Relaxed point defects in Zr5Sn3 (P63/mcm)

Each is one defect in a periodic cell, named by the atoms that it adds and removes. Nearby atoms may have rearranged, and its site needn't be the most stable one. Unless it was free, the lattice is the bulk crystal's, which may come from another functional.

One Zr vacancy (Sn18Zr29, net moment 1 μB), relaxed in r2SCAN:
47
Lattice="8.5214 0 -5.7953 -4.2607 7.3798 -5.7953 4.2607 7.3798 5.7953" pbc="T T T"
Zr 5.282 5.587 -7.27
Zr 5.349 9.205 -7.255
Sn 6.852 11.893 -7.252
Sn 6.883 2.937 -7.183
Sn -0.914 7.381 -7.243
Zr 2.168 7.372 -7.241
Zr 4.265 2.462 -5.795
Zr 0 4.92 -5.774
Sn 5.985 4.492 -4.408
Sn 9.419 7.33 -4.408
Zr 7.479 1.781 -4.321
Sn 1.648 2.879 -4.339
Zr 3.225 5.525 -4.335
Zr -2.136 7.41 -4.335
Sn 0.943 7.367 -4.339
Zr 6.325 7.392 -4.321
Zr 3.221 9.196 -4.35
Sn 5.935 10.278 -4.347
Sn 1.673 11.861 -4.347
Zr 7.468 12.951 -4.35
Zr 8.521 4.92 -2.983
Zr 4.261 2.486 -2.898
Zr -0.023 9.827 -2.898
Zr 8.544 9.827 -2.898
Zr 4.261 12.3 -2.898
Zr 0 4.92 -2.813
Zr 1.042 1.781 -1.474
Sn 6.873 2.879 -1.457
Zr 5.297 5.525 -1.46
Zr 2.197 7.392 -1.474
Sn 7.578 7.367 -1.457
Zr 10.657 7.41 -1.46
Sn 2.536 4.492 -1.388
Sn -0.898 7.33 -1.388
Zr 5.301 9.196 -1.446
Sn 2.587 10.278 -1.448
Sn 6.849 11.861 -1.448
Zr 1.053 12.951 -1.446
Zr 4.257 2.462 0
Zr 8.521 4.92 -0.021
Zr 0 9.835 0
Sn 1.638 2.937 1.388
Zr 6.354 7.372 1.446
Sn 9.436 7.381 1.448
Zr 3.239 5.587 1.474
Zr 3.172 9.205 1.46
Sn 1.669 11.893 1.457

One Sn vacancy (Sn17Zr30, net moment 1.3 μB), relaxed in r2SCAN:
47
Lattice="8.5214 0 -5.7953 -4.2607 7.3798 -5.7953 4.2607 7.3798 5.7953" pbc="T T T"
Sn 6.86 2.911 -7.279
Zr 5.306 5.564 -7.255
Zr 2.18 7.38 -7.284
Zr 5.306 9.195 -7.255
Sn 6.86 11.848 -7.279
Sn -0.946 7.38 -7.233
Zr 0.032 5.028 -5.774
Zr 0.032 9.731 -5.774
Zr 7.465 1.85 -4.358
Zr 6.409 7.38 -4.359
Zr 7.465 12.909 -4.358
Sn 1.675 2.925 -4.343
Sn 5.88 4.516 -4.348
Zr 3.14 5.687 -4.334
Zr -2.285 7.38 -4.343
Sn 9.463 7.38 -4.33
Zr 3.14 9.073 -4.334
Sn 5.88 10.243 -4.348
Sn 1.675 11.834 -4.343
Zr 4.265 2.454 -2.88
Zr 8.508 4.908 -2.908
Zr 0.041 5.027 -2.911
Zr 0.041 9.732 -2.911
Zr 8.508 9.851 -2.908
Zr 4.265 12.305 -2.88
Zr 1.046 1.841 -1.458
Sn -0.93 7.38 -1.46
Sn 7.605 7.38 -1.455
Zr 1.046 12.919 -1.458
Sn 6.858 2.876 -1.433
Sn 2.619 4.487 -1.429
Zr 5.334 5.549 -1.433
Zr 2.19 7.38 -1.407
Zr 10.704 7.38 -1.446
Zr 5.334 9.211 -1.433
Sn 2.619 10.273 -1.429
Sn 6.858 11.884 -1.433
Zr -0.002 4.921 -0.012
Zr 8.525 4.919 -0.006
Zr -0.002 9.838 -0.012
Zr 8.525 9.841 -0.006
Sn 1.689 2.893 1.443
Zr 3.218 5.543 1.444
Sn 9.454 7.38 1.436
Zr 3.218 9.216 1.444
Sn 1.689 11.866 1.443
Zr 6.368 7.38 1.451
